Relaxed structures from a DFT study of the asymmetric 48.6° grain boundary (2 -5 0)/(-14 -1 8) (Σ87) in CsCl-type RuAl

They can include metastable forms and reference structures, such as a clean host or a free molecule. Learned potentials proposed many of the starting structures, and made any amorphous part.

A form of the boundary (174 Al and 174 Ru atoms), relaxed in r2SCAN:
348
Lattice="8.9491 0 0.0053 0 16.0641 -0.0134 3.8182 6.0584 32.8412" pbc="T T T"
Ru 4.475 0 0
Ru 7.479 16.032 0.009
Al 2.986 4.725 0.303
Al 5.953 4.735 0.32
Al 8.945 4.726 0.307
Ru 1.491 9.41 0.557
Ru 4.483 9.411 0.553
Ru 7.459 9.416 0.557
Al 2.988 14.117 0.814
Al 5.959 14.109 0.814
Al 8.961 14.105 0.803
Ru 1.491 2.789 1.126
Ru 4.465 2.78 1.121
Ru 7.448 2.785 1.126
Al 2.979 7.482 1.397
Al 5.96 7.474 1.385
Al 8.957 7.477 1.388
Ru 1.513 12.158 1.629
Ru 4.467 12.165 1.64
Ru 7.46 12.167 1.635
Al 2.971 0.833 1.934
Al 5.95 0.821 1.912
Al 8.96 0.837 1.93
Ru 1.495 5.55 2.257
Ru 4.456 5.558 2.261
Ru 7.455 5.56 2.251
Al 2.997 10.228 2.493
Al 5.971 10.245 2.512
Al 8.951 10.245 2.513
Ru 7.461 14.939 2.719
Ru 1.493 14.953 2.738
Ru 4.468 14.949 2.754
Al 2.988 3.61 3.078
Al 5.932 3.621 3.057
Al 8.947 3.618 3.066
Ru 4.478 8.297 3.338
Ru 7.463 8.299 3.32
Ru 1.491 8.303 3.351
Al 9.006 12.979 3.523
Al 2.985 13.02 3.586
Al 5.932 12.998 3.554
Ru 7.421 1.658 3.821
Ru 4.481 1.639 3.86
Ru 1.482 1.654 3.885
Al 5.928 6.412 4.223
Al 8.979 6.394 4.216
Al 2.964 6.395 4.252
Ru 1.53 11.066 4.432
Ru 4.475 11.082 4.446
Ru 7.464 11.111 4.455
Al 8.904 15.796 4.647
Al 2.972 15.797 4.686
Al 6.016 15.769 4.659
Ru 1.498 4.429 5.046
Ru 7.399 4.48 4.967
Ru 4.469 4.467 5.06
Al 3.028 9.109 5.229
Al 5.988 9.148 5.247
Al 8.924 9.168 5.271
Ru 7.515 13.792 5.41
Ru 1.468 13.883 5.524
Ru 4.477 13.876 5.54
Al 3.045 2.471 5.733
Al 8.796 2.503 5.673
Al 5.945 2.496 5.759
Ru 7.464 7.255 6.101
Ru 4.421 7.232 6.248
Ru 1.492 7.246 6.345
Al 9.046 11.933 6.32
Al 3.045 11.984 6.374
Al 5.933 11.954 6.364
Ru 4.56 16.624 6.647
Ru 1.34 16.689 6.651
Al 8.888 5.269 6.818
Ru 7.481 16.642 6.766
Al 3 5.28 7.02
Al 5.922 5.339 7.048
Ru 1.656 9.956 7.131
Ru 4.498 10.02 7.226
Al 6.123 14.538 7.208
Ru 7.435 10.127 7.291
Al 2.883 14.809 7.329
Al 8.893 14.644 7.421
Ru 1.401 3.179 7.498
Ru 7.359 3.326 7.643
Ru 4.319 3.306 7.871
Al 6.038 8.05 7.94
Al 8.879 8.279 8.075
Ru 1.759 12.929 8.357
Ru 2.938 17.37 8.429
Al 3.177 8.098 8.468
Ru 4.658 12.917 8.725
Ru 7.701 6.221 8.808
Al 9.271 10.974 8.772
Al 6.183 17.621 8.825
Al 4.619 15.469 9.032
Ru 3.018 10.688 9.237
Ru 9.095 17.436 9.167
Al 1.429 6.077 9.298
Al 5.645 10.612 9.334
Ru 7.068 15.246 9.336
Al 8.756 3.922 9.389
Ru 4.123 5.858 9.393
Ru 2.244 3.595 9.792
Al 7.32 12.736 9.834
Al 9.432 14.913 10.082
Ru 5.697 8.117 10.334
Ru 7.795 10.069 10.346
Al 4.573 3.33 10.466
Ru 2.884 14.638 10.519
Al 2.362 17.128 10.644
Al 6.408 5.516 10.741
Ru 9.831 12.393 10.661
Ru 6.995 2.984 10.905
Al 8.367 7.655 10.871
Ru 4.904 16.889 10.917
Al 1.295 9.884 11.059
Ru 3.901 9.613 11.227
Al 3.408 12.287 11.159
Ru 9.002 5.261 11.314
Ru 2.022 7.483 11.313
Al 5.423 14.337 11.311
Al 7.405 16.599 11.492
Al 9.435 2.74 11.748
Ru 5.831 11.83 11.667
Al 2.498 5.017 11.924
Ru 7.886 14.051 11.931
Al 4.393 7.085 12.149
Ru 9.807 16.28 12.21
Ru 2.968 2.52 12.442
Al 6.412 9.396 12.393
Ru 4.939 4.66 12.541
Al 8.288 11.536 12.492
Al 10.389 13.84 12.669
Ru 6.9 6.891 12.786
Al 3.398 16.006 12.844
Ru 8.891 9.072 12.951
Al 5.467 18.261 13.017
Ru 1.907 11.313 13.076
Al 7.422 4.375 13.169
Ru 3.914 13.539 13.249
Al 9.432 6.639 13.383
Ru 5.89 15.752 13.436
Al 2.441 8.835 13.517
Ru 7.904 17.968 13.63
Al 4.385 11.023 13.665
Ru 9.903 4.135 13.865
Al 6.385 13.248 13.872
Ru 2.927 6.349 14.046
Al 8.344 15.448 14.116
Ru 4.887 8.552 14.212
Al 10.369 17.694 14.313
Ru 6.852 10.783 14.411
Al 3.438 3.877 14.532
Ru 8.87 12.97 14.56
Al 5.404 6.062 14.694
Ru 1.91 15.204 14.757
Al 7.393 8.296 14.894
Al 9.366 10.497 15.048
Ru 3.913 17.426 14.951
Ru 5.917 3.581 15.139
Al 2.404 12.706 15.205
Ru 7.901 5.787 15.312
Al 4.397 14.925 15.392
Ru 9.889 8.011 15.51
Al 6.391 17.136 15.569
Ru 2.913 10.217 15.657
Al 8.381 3.279 15.77
Ru 4.888 12.422 15.829
Al 10.382 5.517 15.978
Ru 6.875 14.637 16.031
Al 3.419 7.734 16.17
Ru 8.865 16.853 16.218
Al 5.393 9.931 16.338
Ru 1.919 19.08 16.409
Al 7.393 12.164 16.506
Ru 3.921 5.242 16.626
Al 9.368 14.361 16.674
Ru 5.912 7.458 16.813
Al 2.405 16.578 16.866
Ru 7.899 9.673 17.015
Al 4.406 18.816 17.074
Ru 9.873 11.878 17.187
Al 6.396 4.959 17.275
Ru 2.897 14.084 17.334
Al 8.389 7.17 17.452
Ru 4.886 16.308 17.532
Al 10.383 9.389 17.639
Ru 6.869 18.514 17.705
Al 3.42 11.598 17.796
Ru 8.874 4.669 17.893
Al 5.393 13.799 17.95
Ru 10.877 6.891 18.087
Al 7.382 16.033 18.15
Ru 3.916 9.125 18.284
Al 9.349 18.218 18.312
Ru 5.934 11.312 18.433
Al 2.417 4.401 18.531
Ru 7.899 13.543 18.632
Al 4.443 6.647 18.728
Ru 9.86 15.746 18.798
Al 6.401 8.847 18.972
Ru 2.884 17.96 18.979
Ru 4.883 4.127 19.214
Al 8.402 11.072 19.179
Al 10.345 13.26 19.327
Ru 6.897 6.343 19.408
Al 3.354 15.456 19.461
Ru 8.873 8.556 19.595
Al 5.364 17.72 19.675
Al 7.319 3.834 19.827
Ru 10.879 10.782 19.768
Ru 3.896 13.023 19.893
Al 9.388 6.089 20
Ru 5.886 15.204 20.058
Al 2.397 8.256 20.175
Ru 7.848 17.435 20.303
Al 4.498 10.559 20.352
Ru 9.819 19.575 20.402
Al 6.375 12.699 20.451
Ru 2.979 5.815 20.634
Al 8.394 15.01 20.695
Ru 4.9 8.044 20.914
Al 10.289 17.078 20.92
Al 3.352 19.355 21.096
Ru 6.956 10.265 21.177
Al 5.381 5.496 21.352
Al 7.363 7.758 21.533
Ru 10.764 14.612 21.531
Ru 3.784 16.834 21.53
Ru 8.885 12.482 21.617
Al 9.378 9.808 21.685
Al 2.543 12.211 21.78
Ru 7.882 5.206 21.927
Ru 5.792 19.111 21.939
Al 4.419 14.44 21.973
Al 6.378 16.579 22.103
Al 10.425 4.967 22.2
Ru 2.956 9.702 22.183
Ru 9.903 7.457 22.325
Al 8.214 18.765 22.378
Ru 4.991 12.026 22.498
Ru 7.089 13.979 22.51
Al 3.354 7.182 22.762
Al 5.467 9.359 23.01
Ru 10.543 18.5 23.052
Ru 5.718 6.849 23.508
Al 7.141 11.483 23.51
Al 11.357 16.018 23.547
Ru 8.663 16.237 23.451
Al 4.031 18.173 23.455
Ru 9.768 11.407 23.607
Ru 3.692 4.659 23.677
Al 8.168 6.626 23.812
Al 6.604 4.474 24.019
Ru 5.085 15.874 24.036
Ru 8.128 9.178 24.119
Al 3.515 11.121 24.073
Ru 9.848 4.725 24.415
Al 9.609 13.997 24.376
Ru 11.028 9.166 24.487
Al 3.907 13.816 24.769
Al 6.749 14.045 24.904
Ru 8.468 18.789 24.973
Ru 5.427 18.769 25.201
Ru 11.385 18.916 25.346
Al 3.894 7.451 25.423
Al 9.904 7.286 25.515
Al 6.663 7.557 25.636
Ru 5.351 11.968 25.553
Ru 8.288 12.075 25.618
Ru 11.131 12.139 25.713
Al 6.865 16.756 25.796
Al 9.787 16.815 25.824
Al 3.898 16.826 26.026
Ru 5.306 5.453 26.078
Ru 11.446 5.406 26.193
Ru 8.227 5.471 26.197
Al 6.853 10.141 26.48
Al 9.741 10.111 26.47
Al 3.741 10.162 26.524
Ru 11.294 14.849 26.499
Ru 8.366 14.863 26.596
Ru 5.322 14.84 26.743
Al 6.841 19.599 27.085
Al 9.742 19.624 27.111
Al 3.991 19.593 27.171
Ru 8.31 8.219 27.304
Ru 11.319 8.212 27.32
Ru 5.272 8.303 27.434
Al 3.863 12.927 27.573
Al 6.799 12.947 27.597
Al 9.758 12.986 27.615
Ru 8.318 17.628 27.784
Ru 11.288 17.666 27.798
Ru 5.388 17.615 27.877
Al 3.883 6.299 28.197
Al 6.771 6.326 28.185
Al 9.814 6.298 28.158
Ru 5.323 10.984 28.389
Ru 8.312 11.013 28.398
Ru 11.256 11.029 28.412
Al 3.808 15.701 28.628
Al 6.859 15.683 28.621
Al 9.823 15.7 28.592
Ru 5.365 20.437 29.023
Ru 11.304 20.441 28.959
Ru 8.306 20.456 28.984
Al 3.78 9.116 29.321
Al 6.855 9.097 29.29
Al 9.801 9.075 29.258
Ru 5.323 13.796 29.524
Ru 8.309 13.798 29.506
Ru 11.296 13.792 29.493
Al 3.84 18.477 29.778
Al 6.855 18.474 29.787
Al 9.799 18.485 29.766
Ru 8.318 7.146 30.09
Ru 11.293 7.142 30.106
Ru 5.326 7.156 30.125
Al 3.836 11.85 30.331
Al 6.815 11.85 30.332
Al 9.789 11.867 30.351
Ru 5.332 16.535 30.593
Ru 8.331 16.537 30.583
Ru 11.292 16.545 30.587
Al 3.827 21.258 30.915
Al 6.836 21.274 30.932
Al 9.816 21.262 30.91
Ru 5.327 9.928 31.209
Ru 8.319 9.93 31.204
Ru 11.273 9.937 31.215
Al 9.808 14.613 31.447
Al 3.829 14.618 31.456
Al 6.826 14.621 31.459
Ru 5.338 19.31 31.718
Ru 8.321 19.315 31.723
Ru 11.296 19.306 31.718
Al 3.826 7.99 32.041
Al 6.827 7.986 32.031
Al 9.799 7.978 32.03
Ru 5.328 12.679 32.287
Ru 8.304 12.684 32.291
Ru 11.296 12.685 32.287
Al 3.841 17.369 32.537
Al 6.833 17.361 32.524
Al 9.801 17.37 32.541
Ru 5.307 6.063 32.835

A form of the boundary (166 Al and 166 Ru atoms), relaxed in r2SCAN:
332
Lattice="8.9491 0 0.0057 0 16.0641 0.0053 2.0079 -0.127 31.2303" pbc="T T T"
Ru 1.502 8.025 0.006
Al 2.981 12.736 0.313
Al 5.959 12.725 0.277
Al 8.959 12.739 0.297
Ru 1.489 1.374 0.529
Ru 4.474 1.387 0.536
Ru 7.447 1.376 0.525
Al 3.019 6.092 0.819
Al 5.957 6.097 0.796
Al 8.93 6.104 0.827
Ru 4.464 10.798 1.148
Ru 7.471 10.792 1.108
Ru 1.491 10.787 1.163
Al 2.998 15.518 1.404
Al 5.931 15.522 1.399
Al 8.953 15.519 1.401
Ru 1.48 4.166 1.638
Ru 4.495 4.154 1.633
Ru 7.443 4.159 1.617
Al 8.983 8.838 1.943
Al 2.981 8.873 2.005
Al 5.956 8.877 1.952
Ru 1.494 13.56 2.248
Ru 4.48 13.554 2.231
Ru 7.436 13.575 2.195
Al 2.979 2.231 2.443
Al 8.925 2.224 2.43
Al 5.941 2.233 2.467
Ru 1.536 6.904 2.754
Ru 4.511 6.935 2.813
Ru 7.413 6.92 2.753
Al 6.022 11.62 3.036
Al 2.967 11.632 3.082
Al 8.918 11.645 3.063
Ru 1.502 0.301 3.337
Ru 7.416 0.335 3.293
Ru 4.451 0.336 3.375
Al 3.057 4.955 3.507
Al 5.977 4.981 3.594
Al 8.867 4.986 3.56
Ru 7.52 9.68 3.836
Ru 4.491 9.723 3.951
Al 8.848 14.469 4.044
Al 3.037 14.447 4.099
Al 5.959 14.507 4.104
Ru 1.466 9.673 4.162
Ru 1.442 3.028 4.354
Ru 4.433 3.033 4.436
Ru 7.421 3.061 4.395
Al 8.955 7.608 4.539
Al 3.092 7.768 4.731
Al 5.988 7.79 4.815
Ru 1.394 12.637 5.026
Ru 4.601 12.594 5.014
Ru 7.437 12.633 5.118
Al 8.917 1.173 5.164
Al 5.924 1.171 5.347
Al 2.971 1.156 5.388
Ru 1.601 5.751 5.358
Ru 4.484 5.779 5.647
Al 6.139 10.486 5.616
Ru 7.395 5.851 5.712
Al 3.029 10.828 5.66
Al 8.884 10.815 5.858
Ru 1.443 15.222 5.903
Ru 7.411 15.319 6.016
Al 2.81 3.736 6.198
Al 8.915 3.964 6.246
Ru 4.379 15.285 6.249
Al 5.918 3.747 6.26
Ru 7.896 8.624 6.487
Ru 2.951 13.342 6.83
Al 2.045 8.963 7.013
Al 9.386 6.761 7.14
Ru 7.608 2.045 7.191
Ru 4.834 9.011 7.227
Ru 1.356 1.992 7.321
Al 6.29 13.614 7.286
Ru 2.943 6.667 7.466
Al 4.662 11.523 7.46
Ru 9.136 13.388 7.563
Ru 4.254 1.931 7.732
Ru 7.085 11.239 7.789
Al 8.85 15.964 7.771
Al 5.58 6.689 7.887
Al 3.993 4.45 8.196
Ru 2.367 15.705 8.191
Ru 6.356 4.196 8.614
Al 9.414 10.935 8.631
Al 7.274 8.856 8.684
Ru 7.833 6.269 8.848
Ru 2.917 10.708 8.947
Al 4.686 15.485 8.875
Ru 0.868 8.422 9.009
Al 2.416 13.192 9.072
Al 6.48 1.591 9.229
Al 8.692 3.679 9.187
Ru 4.968 12.972 9.331
Ru 7.095 15.13 9.337
Al 1.541 5.972 9.501
Al 3.423 8.265 9.503
Ru 2.173 3.455 9.629
Ru 9.114 1.291 9.703
Al 5.432 10.447 9.792
Al 7.464 12.688 9.913
Ru 4.057 5.825 10.114
Al 9.527 14.865 10.186
Al 2.613 1.076 10.314
Ru 5.855 7.931 10.31
Al 4.612 3.279 10.52
Ru 7.929 10.219 10.547
Ru 0.938 12.358 10.683
Al 6.489 5.466 10.87
Ru 3.058 14.662 10.856
Ru 5.025 0.761 10.98
Al 8.408 7.675 10.985
Al 1.503 9.879 11.077
Ru 7.065 2.97 11.189
Ru 8.989 5.161 11.323
Al 3.472 12.089 11.282
Al 5.543 14.351 11.44
Ru 2.002 7.407 11.539
Al 7.506 0.459 11.614
Ru 3.963 9.621 11.687
Al 9.562 2.713 11.795
Ru 5.957 11.859 11.9
Al 2.524 4.9 11.959
Ru 7.98 14.062 12.065
Ru 1.042 0.228 12.271
Al 4.463 7.143 12.282
Ru 3.064 2.441 12.422
Al 6.435 9.357 12.419
Al 8.43 11.59 12.642
Ru 4.992 4.634 12.688
Al 1.508 13.801 12.768
Ru 6.971 6.877 12.89
Al 3.512 -0.039 12.975
Ru 8.958 9.085 13.046
Al 5.521 2.154 13.121
Ru 1.988 11.298 13.21
Al 7.495 4.378 13.316
Ru 3.991 13.516 13.398
Al 9.463 6.576 13.47
Ru 5.992 15.735 13.572
Ru 8.003 1.883 13.747
Al 2.498 8.802 13.662
Al 4.473 11.014 13.837
Ru 1.031 4.093 13.925
Al 6.481 13.246 14.023
Ru 2.982 6.292 14.138
Al 8.467 15.447 14.202
Ru 4.976 8.534 14.339
Al 1.547 1.611 14.381
Ru 6.956 10.759 14.524
Al 3.5 3.798 14.594
Ru 8.963 12.98 14.705
Al 5.487 6.03 14.787
Ru 1.994 15.179 14.896
Al 7.478 8.269 14.982
Ru 4.012 1.329 15.072
Al 9.461 10.482 15.157
Ru 6 3.539 15.254
Al 2.49 12.682 15.344
Ru 7.984 5.76 15.436
Al 4.484 14.902 15.525
Ru 1.014 7.974 15.615
Al 6.492 1.045 15.704
Ru 2.993 10.187 15.793
Al 8.487 3.265 15.885
Ru 4.977 12.409 15.975
Al 1.516 5.465 16.072
Al 3.499 7.678 16.247
Ru 6.965 14.619 16.157
Ru 8.983 0.769 16.333
Al 5.49 9.917 16.442
Ru 2.014 2.968 16.524
Al 7.476 12.15 16.635
Ru 4.021 5.189 16.705
Al 9.43 14.336 16.848
Ru 6.001 7.413 16.89
Al 2.51 0.5 17.027
Ru 7.994 9.656 17.091
Al 4.496 2.701 17.206
Ru 9.946 11.855 17.305
Al 6.504 4.933 17.392
Ru 2.974 14.065 17.482
Al 8.479 7.145 17.567
Ru 4.985 0.212 17.657
Ru 6.986 2.432 17.831
Al 1.514 9.372 17.759
Al 3.481 11.57 17.913
Ru 8.989 4.65 18.019
Al 5.456 13.794 18.108
Ru 2.019 6.862 18.183
Ru 4.005 9.07 18.339
Al 7.465 15.987 18.254
Al 9.468 2.146 18.461
Ru 5.985 11.313 18.541
Al 2.547 4.357 18.587
Al 4.542 6.591 18.81
Ru 7.913 13.507 18.807
Al 6.514 8.804 18.947
Ru 9.935 15.72 18.958
Ru 2.996 1.885 19.164
Ru 5.02 4.088 19.329
Al 8.453 11.048 19.27
Al 1.415 13.234 19.434
Ru 7.013 6.326 19.542
Al 3.471 15.488 19.615
Ru 8.975 8.54 19.691
Al 5.434 1.596 19.789
Al 7.505 3.858 19.947
Ru 1.988 10.787 19.906
Ru 3.912 12.977 20.04
Al 9.474 6.068 20.152
Al 2.569 8.272 20.245
Ru 5.952 15.186 20.249
Ru 7.919 1.286 20.373
Al 4.488 10.482 20.359
Ru 10.039 3.589 20.546
Ru 3.047 5.729 20.682
Al 6.365 12.668 20.709
Ru 5.122 8.016 20.919
Al 8.364 14.871 20.915
Al 1.45 1.082 21.043
Ru 6.92 10.122 21.115
Al 3.513 3.259 21.316
Al 5.544 5.5 21.437
Ru 1.863 14.657 21.526
Ru 8.804 12.493 21.6
Al 7.554 7.683 21.726
Al 9.435 9.976 21.728
Ru 3.882 0.817 21.892
Ru 6.009 2.976 21.898
Al 2.284 12.268 22.042
Al 4.497 14.357 22
Al 8.561 2.756 22.157
Ru 10.109 7.525 22.22
Ru 8.06 5.239 22.282
Al 6.291 0.462 22.354
Ru 3.144 9.679 22.381
Al 3.703 7.091 22.545
Al 1.563 5.013 22.598
Ru 4.621 11.751 22.616
Ru 8.61 0.243 23.039
Al 6.984 11.498 23.033
Al 5.397 9.258 23.342
Ru 3.892 4.709 23.44
Al 2.127 -0.017 23.459
Ru 6.723 14.017 23.497
Ru 1.841 2.559 23.666
Al 6.315 4.424 23.769
Ru 8.034 9.28 23.763
Al 4.687 2.334 23.943
Ru 9.621 13.955 23.908
Ru 6.142 6.937 24.002
Ru 3.369 13.903 24.038
Al 1.591 9.187 24.089
Al 8.932 6.985 24.217
Ru 8.026 2.605 24.399
Ru 3.081 7.324 24.742
Ru 6.598 0.663 24.98
Al 2.062 11.983 24.983
Al 5.059 12.201 24.969
Al 8.167 12.212 25.032
Ru 3.566 0.628 25.213
Ru 9.534 0.725 25.326
Al 2.093 5.133 25.371
Ru 3.582 10.096 25.517
Al 7.948 5.119 25.569
Al 4.838 5.462 25.613
Ru 6.493 10.169 25.582
Al 8.005 14.791 25.841
Ru 9.376 10.196 25.871
Al 5.053 14.777 25.882
Ru 3.54 3.314 26.111
Al 2.06 14.775 26.065
Ru 9.583 3.31 26.203
Ru 6.376 3.353 26.216
Al 4.989 8.157 26.414
Al 7.885 8.179 26.498
Al 2.021 8.339 26.69
Ru 3.556 12.886 26.834
Ru 6.543 12.914 26.793
Ru 9.535 12.919 26.875
Al 5.018 1.441 27.125
Al 7.94 1.5 27.13
Ru 9.51 6.274 27.067
Al 2.129 1.478 27.185
Ru 6.486 6.224 27.278
Ru 3.457 6.267 27.393
Al 5 10.966 27.635
Al 2.11 10.962 27.669
Al 7.92 10.993 27.722
Ru 3.561 15.612 27.936
Ru 6.525 15.611 27.854
Ru 9.475 15.646 27.892
Al 8.01 4.315 28.147
Al 2.058 4.302 28.166
Al 4.955 4.327 28.193
Ru 6.466 9.012 28.416
Ru 3.564 9.028 28.476
Ru 9.441 9.043 28.475
Al 2.051 13.723 28.799
Al 5.036 13.714 28.762
Al 7.997 13.717 28.786
Ru 3.541 2.372 29.034
Ru 6.496 2.393 28.998
Ru 9.483 2.388 28.981
Al 7.996 7.074 29.224
Al 1.994 7.11 29.286
Al 5.021 7.07 29.277
Ru 3.534 11.788 29.612
Ru 6.482 11.793 29.596
Ru 9.497 11.782 29.591
Al 2.024 0.429 29.828
Al 5.046 0.425 29.83
Al 7.979 0.43 29.825
Ru 6.512 5.149 30.081
Ru 3.505 5.155 30.121
Ru 9.486 5.16 30.066
Al 2.047 9.844 30.402
Al 5.02 9.85 30.433
Al 7.958 9.856 30.41
Ru 3.53 14.572 30.704
Ru 6.503 14.56 30.693
Ru 9.487 14.573 30.7
Al 2.017 3.209 30.932
Al 7.996 3.212 30.916
Al 5.018 3.223 30.952
Ru 6.482 7.905 31.23
Ru 9.475 7.922 31.223
